Relaxed structures from a DFT study of an O vacancy near the interface of HfO2/SiO2 on Si(001)

They can include metastable forms and reference structures, such as a clean host or a free molecule. Learned potentials proposed many of the starting structures, and made any amorphous part.

A periodic cell (H4Hf33O129Si122, charge +2), relaxed in r2SCAN:
288
Lattice="10.8885 0 0 0 10.8885 0 1.0762 -0.3654 37.9438" pbc="T T T"
O 2.857 2.732 0.071
O 8.328 8.107 0.138
Si 9.465 9.27 0.246
Si 4.038 3.856 0.253
Si 1.6 1.738 0.396
Si 2.015 7.062 0.36
Si 4.112 9.392 0.4
Si 7.21 6.975 0.486
Si 7.519 1.81 0.561
Si 9.192 3.592 0.586
Si 0.257 8.166 1.532
Si 2.842 0.063 1.601
Si 5.684 2.8 1.64
Si 8.499 0.031 1.702
Si 3.047 5.475 1.697
Si 5.648 8.21 1.731
Si 0.12 2.784 1.834
Si 8.327 5.4 1.789
Si 4.286 1.398 2.97
Si 9.803 6.815 2.995
Si 1.547 9.552 2.997
Si 7.051 9.59 3.042
Si 1.581 4.177 3.061
Si 4.361 6.818 3.121
Si 9.804 1.314 3.184
Si 6.942 4.123 3.155
Si 5.655 0.056 4.383
Si 8.374 2.732 4.441
Si 2.954 2.767 4.378
Si 0.243 5.518 4.439
Si 2.938 8.214 4.386
Si 8.43 8.194 4.372
Si 0.282 -0.021 4.497
Si 5.671 5.494 4.54
Si 1.636 1.405 5.8
Si 7.008 1.392 5.792
Si 4.277 4.109 5.816
Si 9.762 4.123 5.781
Si 1.596 6.875 5.792
Si 7.088 6.869 5.815
Si 9.762 9.529 5.806
Si 4.314 9.573 5.77
Si 8.395 0.034 7.131
Si 0.25 2.771 7.149
Si 2.99 0.057 7.175
Si 5.67 2.764 7.16
Si 2.942 5.51 7.154
Si 8.431 5.49 7.18
Si 0.241 8.197 7.18
Si 5.7 8.234 7.154
Si 9.754 1.404 8.494
Si 7.037 4.125 8.519
Si 1.595 4.16 8.525
Si 4.334 6.852 8.51
Si 1.611 9.57 8.519
Si 7.063 9.592 8.536
Si 4.351 1.418 8.56
Si 9.785 6.849 8.568
Si 11.105 0.033 9.851
Si 5.741 0.076 9.92
Si 2.996 2.835 9.877
Si 8.395 2.758 9.877
Si 5.69 5.493 9.887
Si 11.142 5.494 9.936
Si 3.003 8.232 9.881
Si 8.412 8.227 9.913
Si 1.599 1.433 11.118
Si 9.72 4.127 11.248
Si 4.399 9.579 11.249
Si 7.08 1.433 11.336
Si 4.367 4.161 11.318
Si 1.653 6.879 11.259
Si 7.032 6.859 11.257
Si 9.759 9.599 11.296
Si 3.02 0.153 12.445
Si 11.106 2.71 12.5
Si 8.365 5.504 12.63
Si 11.18 8.249 12.605
Si 8.402 0.042 12.735
Si 5.737 2.811 12.726
Si 3.031 5.576 12.668
Si 5.737 8.217 12.685
Si 1.588 4.101 13.767
Si 1.721 9.691 13.803
Si 9.805 6.863 13.921
Si 4.337 1.384 13.979
Si 9.829 1.401 14.028
Si 4.329 6.958 14.148
Si 7.035 4.21 14.158
Si 7.071 9.558 14.166
Si 2.711 2.613 15.139
Si 10.988 5.247 15.112
Si 0.648 0.291 15.238
Si 3.36 8.84 15.235
Si 8.764 3.06 15.29
Si 5.168 10.467 15.271
Si 8.355 7.941 15.42
Si 5.928 5.895 15.528
O 1.653 1.498 15.721
O 9.899 4.166 15.781
O 7.19 6.881 15.835
H 0.892 5.89 16.188
O 3.176 3.459 16.475
H 5.437 -0.003 16.68
O 8.182 2.354 16.671
O 2.598 8.699 16.723
O 11.317 10.351 16.654
O 9.125 8.203 16.873
O 5.325 5.748 17.072
Si 1.428 9.446 17.561
Si 2.745 3.515 18.025
O 10.18 6.018 18.062
Si 9.944 7.619 18.13
Si 7.949 2.923 18.154
O 6.635 3.852 18.172
O 1.213 4.084 18.22
O 11.367 8.359 18.309
Si 5.435 4.905 18.436
O 9.364 3.579 18.635
O 2.876 2.029 18.654
Si 10.64 4.609 18.72
O 2.172 10.339 18.707
O 3.924 4.377 18.758
O 7.524 1.754 19.197
Si 2.246 0.841 19.517
O 9.066 7.905 19.509
O 6.756 10.106 19.507
O 0.726 1.332 19.865
O 5.936 5.617 19.863
Si 7.692 0.442 20.06
O 9.284 0.186 20.232
O 10.752 4.841 20.326
O 3.089 0.604 20.891
Si 10.494 0.995 20.934
Si 8.937 7.904 21.083
Hf 5.816 9.483 21.115
Si 6.235 4.761 21.231
O 7.658 4.025 21.262
O 4.974 3.743 21.427
O 3.214 5.781 21.521
O 7.082 0.421 21.613
O 4.336 8.207 21.642
O 7.368 8.307 21.68
O 10.037 2.318 21.819
Hf 9.589 4.377 21.759
O 8.921 6.428 21.815
O 1.631 7.878 21.893
O 9.883 8.769 22.003
Si 3.633 4.325 22.105
Si 3.081 7.272 22.145
O 11.087 0.16 22.2
O 2.528 3.16 22.188
O 6.098 5.649 22.635
O 4.998 10.52 22.658
Hf 3.149 0.982 22.84
Hf 11.518 9.161 23.062
O 10.995 4.726 23.216
Hf 7.522 6.91 23.342
O 2.532 9.927 23.376
Hf 6.49 0.854 23.582
O 4.848 1.991 23.629
O 3.639 4.647 23.745
Hf 10.418 1.435 23.848
O 1.523 1.714 23.793
O 3.34 7.27 23.849
O 8.352 1.934 23.883
O 8.469 5.013 23.984
Hf 1.715 3.761 24.159
O 5.845 7.661 24.207
Hf 4.377 9.208 24.177
O 11.429 7.722 24.553
O 10.556 10.534 24.672
Hf 4.96 5.862 24.808
Hf 10.296 5.986 24.764
O 8.734 7.518 24.809
O 6.263 10.134 24.792
O 3.741 0.357 25.119
Hf 7.656 3.468 25.086
O 10.852 2.993 25.231
O 5.724 3.965 25.176
O 1.281 5.436 25.45
O 6.598 1.6 25.598
Hf 4.56 2.239 25.826
O 2.685 2.987 25.829
Hf 2.094 7.289 25.9
O 3.644 8.738 26.013
O 6.685 6.086 26.23
O 3.749 5.983 26.332
O 8.552 9.718 26.544
O 9.669 5.911 26.613
O 1.409 0.738 26.808
Hf 8.235 7.564 26.817
O 1.209 9.067 26.807
Hf 10.464 10.398 26.757
Hf 6.752 10.599 26.759
Hf 2.967 10.438 26.906
O 9.875 1.42 27.04
O 7.953 3.664 26.972
Hf 0.882 2.665 27.139
O 4.746 0.696 27.353
O 6.428 8.718 27.506
O 5.075 3.331 27.824
Hf 6.524 4.907 27.918
O 1.915 6.876 27.963
O 9.912 7.871 28.008
O 7.31 1.009 28.213
O 2.284 3.701 28.247
O 10.374 3.88 28.191
Hf 8.87 2.43 28.442
Hf 3.258 5.462 28.399
O 7.957 6.168 28.57
Hf 9.908 5.8 28.787
O 5.145 6.26 28.776
O 10.574 10.287 28.832
Hf 11.669 8.483 28.948
O 2.712 9.691 28.851
Hf 5.613 1.755 29.151
O 0.863 1.831 29.293
O 7.228 3.41 29.399
Hf 5.698 8.27 29.37
O 5.4 10.433 29.657
O 3.704 1.488 29.796
O 11.094 6.865 30.049
Hf 2.304 2.917 30.176
O 9.253 1.856 30.312
O 2.915 5.037 30.282
O 7.301 8.161 30.346
Hf 3.577 10.34 30.506
Hf 10.862 0.432 30.586
O 9.484 4.653 30.694
O 4.327 8.423 30.82
O 11.729 9.318 30.851
O 5.787 2.477 31.18
Hf 7.862 3.205 31.43
O 1.906 0.831 31.545
O 1.004 3.678 31.589
Si 10.522 4.478 31.925
Si 7.665 8.352 31.919
O 3.444 3.332 32.03
O 7.018 4.901 32.055
O 9.133 7.779 32.118
O 2.359 7.165 32.207
Hf 11.126 7.832 32.154
O 9.835 0.056 32.255
O 7.435 9.898 32.292
Hf 2.481 5.148 32.45
Si 4.782 2.555 32.477
O 7.73 1.641 32.596
O 11.19 5.782 32.59
O 3.141 9.797 32.63
O 6.447 7.55 32.729
O 4.216 1.052 32.784
Si 8.362 0.197 32.924
O 4.671 5.906 32.913
Si 2.696 0.44 32.959
O 9.695 3.561 33.01
Hf 4.007 7.914 32.95
Si 6.325 5.899 33.094
O 5.403 3.264 33.798
O 11.137 8.7 33.902
O 1.882 0.754 34.272
O 2.397 5.187 34.385
O 8.223 0.03 34.538
O 7.136 5.809 34.495
Si 9.938 3.412 34.7
O 3.354 7.597 34.769
O 11.47 2.857 35.002
O 8.737 2.48 35.188
O 9.592 4.894 35.219
O 9.207 7.448 35.192
O 3.452 2.512 35.253
Si 1.921 1.934 35.418
Si 5.081 2.767 35.354
Si 2.389 6.433 35.435
Si 10.699 8.123 35.356
O 6.16 1.533 35.48
Si 8.444 6.04 35.466
Si 7.774 1.215 35.557
O 11.764 6.946 35.668
O 5.421 3.793 36.567
O 10.791 9.212 36.571
O 1.848 1.261 36.879
O 2.84 5.9 36.887
O 7.853 5.979 36.967
O 8.142 0.793 37.051
H 5.837 9.599 37.131
H 10.729 3.64 37.184
O 4.112 7.889 37.838

A periodic cell (H4Hf33O129Si122, charge +1, net moment 1 μB), relaxed in r2SCAN:
288
Lattice="10.8885 0 0 0 10.8885 0 1.0762 -0.3654 37.9438" pbc="T T T"
O 2.861 2.718 0.107
O 8.33 8.095 0.165
Si 9.469 9.256 0.245
Si 4.04 3.843 0.268
Si 1.6 1.722 0.402
Si 2.014 7.04 0.361
Si 4.113 9.375 0.398
Si 7.522 1.79 0.544
Si 7.213 6.957 0.484
Si 9.195 3.573 0.583
Si 0.257 8.145 1.529
Si 2.841 0.043 1.598
Si 5.688 2.775 1.634
Si 8.498 0.015 1.696
Si 3.044 5.457 1.705
Si 5.647 8.19 1.727
Si 0.116 2.763 1.837
Si 8.327 5.378 1.786
Si 4.287 1.374 2.963
Si 9.802 6.792 2.988
Si 1.546 9.528 2.99
Si 7.05 9.57 3.033
Si 6.943 4.098 3.148
Si 1.577 4.155 3.059
Si 4.359 6.8 3.117
Si 9.799 1.292 3.179
Si 5.651 0.029 4.374
Si 2.949 2.74 4.367
Si 8.369 2.705 4.434
Si 0.237 5.492 4.434
Si 2.934 8.19 4.38
Si 8.424 8.169 4.361
Si 5.667 5.468 4.526
Si 0.276 10.841 4.486
Si 1.629 1.377 5.784
Si 7.002 1.365 5.78
Si 4.272 4.085 5.798
Si 9.756 4.095 5.771
Si 1.591 6.848 5.78
Si 7.081 6.841 5.8
Si 4.309 9.547 5.759
Si 9.756 9.502 5.792
Si 8.387 0.003 7.117
Si 0.242 2.738 7.134
Si 5.661 2.738 7.138
Si 2.936 5.479 7.138
Si 5.691 8.201 7.139
Si 2.979 0.028 7.158
Si 8.42 5.459 7.163
Si 0.232 8.167 7.163
Si 4.341 1.392 8.531
Si 9.745 1.37 8.48
Si 1.588 4.126 8.503
Si 7.026 4.093 8.5
Si 4.324 6.82 8.495
Si 9.772 6.817 8.544
Si 1.6 9.538 8.499
Si 7.056 9.557 8.516
Si 11.09 -0.01 9.834
Si 5.727 0.045 9.882
Si 8.379 2.724 9.857
Si 2.985 2.799 9.853
Si 5.682 5.461 9.869
Si 11.127 5.459 9.902
Si 2.986 8.197 9.861
Si 8.402 8.188 9.894
Si 1.589 1.391 11.088
Si 9.708 4.098 11.216
Si 1.624 6.842 11.23
Si 7.023 6.825 11.243
Si 4.385 9.556 11.211
Si 7.064 1.384 11.304
Si 4.354 4.126 11.289
Si 9.747 9.552 11.282
Si 3.001 0.107 12.423
Si 11.086 2.667 12.45
Si 3.005 5.541 12.623
Si 8.368 5.472 12.613
Si 5.722 8.207 12.644
Si 11.157 8.195 12.601
Si 8.377 -0.013 12.709
Si 5.722 2.762 12.684
Si 1.563 4.056 13.711
Si 1.708 9.636 13.785
Si 4.324 1.341 13.944
Si 9.818 1.346 13.971
Si 9.785 6.825 13.951
Si 7.04 4.145 14.099
Si 4.294 6.956 14.069
Si 7.057 9.509 14.163
Si 2.672 2.555 15.074
Si 10.981 5.181 15.093
Si 0.612 0.226 15.204
Si 3.346 8.825 15.244
Si 5.159 10.439 15.25
Si 8.762 2.979 15.254
Si 5.894 5.842 15.36
Si 8.315 7.885 15.469
O 1.62 1.437 15.652
O 9.896 4.086 15.743
O 7.135 6.809 15.803
H 0.919 5.8 16.154
O 3.099 3.405 16.406
O 8.221 2.212 16.615
O 11.271 10.308 16.625
H 5.427 -0.017 16.654
O 2.602 8.751 16.743
O 5.143 5.613 16.808
O 9.011 8.146 16.957
Si 1.377 9.43 17.576
O 6.47 3.668 17.832
O 10.127 5.938 17.932
Si 2.642 3.428 17.953
Si 7.836 2.817 18.06
O 1.093 3.957 18.124
Si 5.318 4.78 18.159
Si 9.913 7.528 18.159
O 11.342 8.273 18.236
O 2.829 1.945 18.562
O 9.193 3.569 18.596
Si 10.536 4.536 18.639
O 3.834 4.31 18.651
O 2.005 10.329 18.778
O 7.37 1.685 19.134
O 5.958 5.552 19.47
Si 2.189 0.854 19.551
O 9.188 7.699 19.629
O 6.817 10.025 19.596
O 0.725 1.482 19.914
Si 7.688 0.438 20.084
O 9.298 0.374 20.168
O 10.715 4.844 20.215
Si 6.499 4.5 20.615
O 3.054 0.671 20.907
Si 10.467 1.151 20.965
Si 9.125 7.919 21.212
Hf 5.97 9.385 21.248
O 7.723 5.111 21.491
O 5.245 4.116 21.57
O 3.254 5.86 21.591
O 4.339 8.266 21.642
O 7.159 0.398 21.661
O 7.486 8.095 21.676
O 9.956 2.481 21.823
Hf 9.782 4.551 21.853
O 1.623 7.969 21.884
O 9.925 9.109 21.85
O 11.059 0.351 22.243
O 2.811 3.221 22.23
Si 3.823 4.472 22.209
O 9.494 6.655 22.21
Si 3.065 7.36 22.177
O 5.043 10.559 22.663
Hf 3.231 1.089 22.854
Hf 11.525 9.291 23.048
O 11.293 4.816 23.129
Hf 7.549 6.572 23.261
O 2.545 10.023 23.355
Hf 6.517 0.861 23.656
O 1.569 1.817 23.734
O 4.959 2.09 23.682
O 3.756 4.76 23.843
O 6.427 5.029 23.819
Hf 10.423 1.575 23.901
O 8.311 1.997 23.903
O 3.293 7.375 23.878
O 5.845 7.596 23.93
O 8.851 4.815 23.959
Hf 1.858 3.821 24.201
Hf 4.367 9.251 24.159
O 11.423 7.843 24.526
O 10.586 -0.235 24.678
Hf 10.369 6.054 24.692
O 8.626 7.385 24.745
O 6.255 10.107 24.833
Hf 7.459 3.608 24.964
Hf 5.017 5.984 24.97
O 3.763 0.389 25.134
O 10.975 3.07 25.243
O 1.324 5.512 25.437
O 6.578 1.626 25.641
O 2.721 3.013 25.899
O 5.57 4.065 25.864
Hf 2.078 7.346 25.922
Hf 4.582 2.248 26.04
O 3.673 8.753 26.014
O 6.63 6.267 26.332
O 3.676 6.063 26.458
O 8.579 9.708 26.499
O 9.769 6.028 26.583
Hf 10.468 10.446 26.748
O 1.438 0.774 26.84
Hf 8.243 7.54 26.78
O 1.192 9.106 26.81
Hf 6.776 10.585 26.783
O 7.968 3.726 26.862
Hf 2.977 10.442 26.909
O 9.9 1.469 27.004
Hf 0.911 2.707 27.152
O 4.762 0.613 27.424
O 6.45 8.755 27.576
Hf 6.443 4.806 27.828
O 1.823 6.925 28.004
O 5.01 3.173 28.061
O 9.86 7.909 28.088
O 7.337 0.993 28.232
O 10.369 3.911 28.179
O 2.279 3.773 28.289
Hf 8.846 2.483 28.37
Hf 3.201 5.556 28.453
O 7.948 6.092 28.507
Hf 9.889 5.836 28.767
O 5.135 6.225 28.809
O 2.709 9.668 28.844
O 10.571 10.343 28.833
Hf 11.619 8.511 28.964
Hf 5.641 1.652 29.269
O 0.914 1.863 29.314
O 7.243 3.415 29.385
Hf 5.716 8.2 29.392
O 5.403 10.387 29.747
O 3.706 1.432 29.875
O 11.056 6.9 30.1
Hf 2.358 2.934 30.189
O 9.273 1.89 30.256
O 2.906 5.073 30.349
O 7.316 8.094 30.382
Hf 3.546 10.287 30.513
Hf 10.869 0.485 30.571
O 9.497 4.658 30.715
O 4.319 8.365 30.835
O 11.745 9.345 30.863
O 5.804 2.485 31.225
Hf 7.888 3.235 31.389
O 1.914 0.828 31.586
O 1.024 3.669 31.6
Si 10.545 4.476 31.929
Si 7.675 8.356 31.941
O 3.463 3.342 32.062
O 7.038 4.914 32.065
Hf 11.135 7.837 32.141
O 9.849 0.082 32.248
O 9.141 7.799 32.183
O 2.358 7.177 32.253
O 7.446 9.915 32.269
Si 4.797 2.568 32.515
Hf 2.479 5.153 32.457
O 7.765 1.67 32.576
O 11.206 5.779 32.604
O 3.182 9.803 32.657
O 6.459 7.567 32.776
Si 8.373 0.218 32.898
O 4.233 1.08 32.872
O 4.691 5.909 32.936
Si 2.719 0.445 32.979
O 9.728 3.559 33.026
Hf 4.025 7.911 32.962
Si 6.341 5.906 33.104
O 5.416 3.29 33.834
O 11.161 8.697 33.914
O 1.904 0.739 34.302
O 2.409 5.175 34.408
O 8.219 0.042 34.516
O 7.158 5.8 34.507
Si 9.957 3.408 34.699
O 3.38 7.59 34.799
O 11.483 2.848 35.029
O 8.754 2.483 35.207
O 9.616 4.886 35.242
O 9.229 7.441 35.218
O 3.461 2.515 35.298
Si 1.933 1.926 35.429
Si 5.089 2.774 35.371
Si 2.408 6.426 35.44
Si 10.723 8.117 35.354
Si 7.785 1.217 35.545
O 6.172 1.543 35.506
Si 8.465 6.031 35.467
O 11.788 6.951 35.702
O 5.425 3.792 36.597
O 10.795 9.205 36.582
O 1.851 1.25 36.896
O 2.849 5.877 36.898
O 8.155 0.771 37.039
O 7.865 5.964 36.971
H 5.837 9.582 37.13
H 10.749 3.631 37.192
O 4.111 7.871 37.852

A periodic cell (H4Hf33O129Si122), relaxed in r2SCAN:
288
Lattice="10.8885 0 0 0 10.8885 0 1.0762 -0.3654 37.9438" pbc="T T T"
O 2.855 2.734 0.14
O 8.315 8.12 0.184
Si 9.47 9.264 0.237
Si 4.042 3.851 0.27
Si 2.01 7.044 0.346
Si 1.594 1.734 0.405
Si 4.103 9.392 0.413
Si 7.518 1.797 0.544
Si 7.204 6.97 0.474
Si 9.186 3.583 0.592
Si 0.246 8.143 1.525
Si 2.825 0.055 1.612
Si 5.68 2.777 1.64
Si 8.491 0.021 1.697
Si 3.033 5.465 1.704
Si 5.635 8.193 1.732
Si 0.102 2.767 1.846
Si 8.308 5.388 1.788
Si 4.271 1.384 2.974
Si 9.783 6.8 2.991
Si 1.524 9.533 2.994
Si 7.035 9.579 3.037
Si 1.561 4.165 3.064
Si 4.338 6.808 3.123
Si 9.779 1.3 3.189
Si 6.924 4.107 3.152
Si 5.629 0.032 4.383
Si 2.927 2.747 4.378
Si 8.344 2.714 4.443
Si 0.212 5.497 4.44
Si 2.908 8.195 4.387
Si 8.402 8.174 4.368
Si 5.641 5.471 4.534
Si 0.252 10.842 4.494
Si 1.601 1.381 5.795
Si 6.972 1.373 5.791
Si 4.246 4.09 5.812
Si 9.727 4.103 5.782
Si 7.052 6.846 5.808
Si 1.561 6.855 5.791
Si 9.728 9.508 5.804
Si 4.279 9.552 5.769
Si 8.355 0.01 7.126
Si 0.207 2.74 7.144
Si 2.902 5.483 7.148
Si 5.656 8.201 7.148
Si 2.945 0.028 7.174
Si 5.626 2.738 7.159
Si 8.386 5.463 7.178
Si 11.086 8.171 7.18
Si 9.708 1.375 8.495
Si 1.55 4.13 8.512
Si 6.99 4.096 8.519
Si 4.285 6.823 8.509
Si 1.561 9.543 8.522
Si 7.016 9.565 8.521
Si 4.298 1.391 8.554
Si 9.733 6.823 8.562
Si 5.685 0.038 9.901
Si 11.047 -0.001 9.858
Si 8.34 2.722 9.878
Si 2.929 2.798 9.872
Si 5.633 5.458 9.886
Si 11.089 5.457 9.916
Si 2.944 8.194 9.883
Si 8.355 8.202 9.904
Si 1.531 1.403 11.129
Si 9.676 4.095 11.235
Si 6.971 6.839 11.243
Si 4.34 9.551 11.237
Si 7.017 1.38 11.323
Si 4.296 4.121 11.306
Si 1.579 6.837 11.252
Si 9.693 9.565 11.303
Si 2.957 0.112 12.442
Si 11.027 2.67 12.518
Si 8.324 5.488 12.591
Si 11.105 8.202 12.607
Si 8.324 -0.002 12.749
Si 5.657 2.748 12.695
Si 2.944 5.522 12.655
Si 5.663 8.188 12.675
Si 1.515 4.05 13.787
Si 1.647 9.649 13.787
Si 9.73 6.829 13.945
Si 4.263 1.335 13.986
Si 6.988 4.165 14.048
Si 9.732 1.368 14.051
Si 4.233 6.925 14.107
Si 6.988 9.507 14.184
Si 10.912 5.203 15.126
Si 0.549 0.225 15.228
Si 2.63 2.546 15.161
Si 8.643 3.043 15.296
Si 3.251 8.786 15.254
Si 5.077 10.41 15.285
Si 5.85 5.793 15.38
Si 8.251 7.874 15.461
O 1.571 1.416 15.709
O 9.807 4.124 15.753
O 7.06 6.81 15.785
H 0.816 5.854 16.193
O 3.112 3.375 16.483
O 7.935 2.427 16.635
O 11.173 10.239 16.596
H 5.355 -0.055 16.688
O 2.457 8.625 16.716
O 5.222 5.463 16.857
O 8.933 8.09 16.954
Si 1.27 9.369 17.568
Si 2.646 3.458 18.036
O 10.035 5.882 18.005
O 1.104 4.012 18.121
Si 7.812 2.786 18.215
Si 9.798 7.474 18.186
Si 5.335 4.868 18.342
O 11.21 8.258 18.285
O 6.549 3.807 18.407
O 9.281 3.407 18.602
O 2.75 1.978 18.653
O 3.835 4.364 18.734
Si 10.527 4.482 18.702
O 1.996 10.31 18.658
O 7.373 1.452 19.008
Si 2.076 0.798 19.525
O 5.853 6.012 19.495
O 8.937 7.661 19.598
O 11.439 1.284 19.822
O 6.721 9.825 19.868
Si 7.525 0.346 20.2
O 9.152 0.158 20.298
O 10.754 4.782 20.259
Hf 6.125 8.03 20.54
O 2.885 0.571 20.883
Si 10.366 0.977 20.971
O 7.845 4.448 21.014
Si 6.461 5.276 21.065
Si 9.163 7.868 21.204
O 5.268 4.188 21.374
O 3.228 5.781 21.548
O 7.114 0.933 21.633
O 4.474 8.095 21.564
O 10.235 8.881 21.667
O 9.991 2.356 21.814
Hf 9.717 4.392 21.835
O 7.651 8.272 21.831
O 1.761 7.952 21.856
O 2.869 3.145 22.132
Si 3.861 4.4 22.133
O 9.333 6.494 22.073
Si 3.143 7.268 22.174
O 11.018 0.233 22.258
O 4.978 10.646 22.695
Hf 3.27 1.002 22.768
O 11.296 4.759 23.117
Hf 0.746 9.236 23.055
Hf 7.587 6.644 23.351
O 2.589 9.973 23.367
Hf 6.496 0.862 23.511
O 1.599 1.781 23.695
O 4.943 2.152 23.68
O 6.478 4.99 23.741
O 3.806 4.69 23.774
O 3.424 7.306 23.836
Hf 10.459 1.516 23.892
O 8.868 4.848 23.948
O 8.413 2.012 23.958
O 5.917 7.589 24.016
Hf 1.875 3.778 24.129
Hf 4.521 9.255 24.082
O 11.524 7.784 24.514
Hf 10.457 6 24.695
O 10.652 10.597 24.693
O 8.785 7.456 24.751
O 6.336 10.111 24.788
Hf 5.052 5.921 24.918
Hf 7.514 3.584 24.968
O 3.796 0.382 25.109
O 11.011 3.057 25.225
O 1.413 5.481 25.411
O 6.609 1.634 25.577
Hf 4.576 2.224 25.794
O 2.733 3.02 25.872
O 5.614 4.046 25.881
Hf 2.177 7.328 25.931
O 3.727 8.772 25.954
O 6.745 6.26 26.263
O 3.773 6.053 26.433
O 8.632 9.75 26.509
O 9.828 5.994 26.576
Hf 6.85 -0.24 26.708
Hf 10.546 10.425 26.746
O 1.484 0.766 26.83
Hf 8.324 7.575 26.756
O 1.282 9.097 26.807
O 8.01 3.728 26.87
Hf 3.049 10.458 26.866
O 9.949 1.448 27.012
Hf 0.947 2.705 27.111
O 4.743 0.822 27.384
O 6.492 8.816 27.519
Hf 6.524 4.889 27.831
O 1.95 6.892 27.999
O 9.981 7.922 28.014
O 7.312 1.077 28.192
O 10.405 3.902 28.175
O 4.936 3.571 28.333
O 2.255 3.781 28.284
Hf 8.889 2.482 28.351
Hf 3.37 5.471 28.428
O 8.037 6.149 28.504
Hf 9.971 5.842 28.724
O 5.229 6.355 28.785
O 2.799 9.681 28.823
O 10.649 10.32 28.837
Hf 0.852 8.498 28.935
Hf 5.624 1.82 29.187
O 0.946 1.856 29.33
Hf 5.766 8.31 29.347
O 7.306 3.449 29.375
O 5.423 10.461 29.683
O 3.74 1.484 29.883
O 11.107 6.919 30.082
O 9.299 1.874 30.249
Hf 2.38 2.961 30.164
O 2.948 5.11 30.329
O 7.376 8.184 30.335
Hf 3.599 10.336 30.494
Hf 10.916 0.48 30.552
O 9.549 4.659 30.717
O 0.957 9.351 30.848
O 4.403 8.437 30.854
O 5.864 2.492 31.221
Hf 7.94 3.234 31.361
O 1.954 0.845 31.592
O 1.078 3.699 31.61
Si 10.594 4.501 31.931
Si 7.723 8.394 31.9
O 3.519 3.379 32.04
O 7.094 4.915 32.06
Hf 11.183 7.863 32.104
O 9.9 0.076 32.248
O 2.41 7.208 32.234
O 9.19 7.837 32.15
O 7.481 9.941 32.281
Hf 2.533 5.182 32.419
Si 4.844 2.595 32.494
O 7.832 1.699 32.602
O 11.249 5.813 32.596
O 6.523 7.58 32.733
O 3.235 9.832 32.676
Si 8.427 0.235 32.893
O 4.268 1.121 32.886
O 4.743 5.936 32.916
Hf 4.077 7.944 32.925
Si 2.761 0.468 32.976
O 9.791 3.585 33.043
Si 6.392 5.928 33.07
O 5.446 3.315 33.832
O 11.201 8.708 33.902
O 1.94 0.764 34.303
O 2.454 5.195 34.386
O 8.274 0.059 34.52
O 7.194 5.827 34.491
Si 9.998 3.432 34.702
O 3.433 7.611 34.788
O 11.521 2.875 35.058
O 8.803 2.503 35.23
O 9.267 7.455 35.224
O 3.496 2.528 35.325
O 9.646 4.903 35.264
Si 10.765 8.127 35.335
Si 1.966 1.944 35.427
Si 5.122 2.79 35.357
Si 2.457 6.448 35.408
Si 7.825 1.237 35.532
O 6.212 1.566 35.501
Si 8.493 6.049 35.454
O 11.837 6.974 35.703
O 5.445 3.792 36.61
O 10.812 9.208 36.584
O 1.866 1.262 36.898
O 2.882 5.889 36.88
O 8.168 0.785 37.039
O 7.873 5.988 36.958
H 10.752 3.644 37.21
H 5.831 9.607 37.153
O 4.098 7.894 37.873
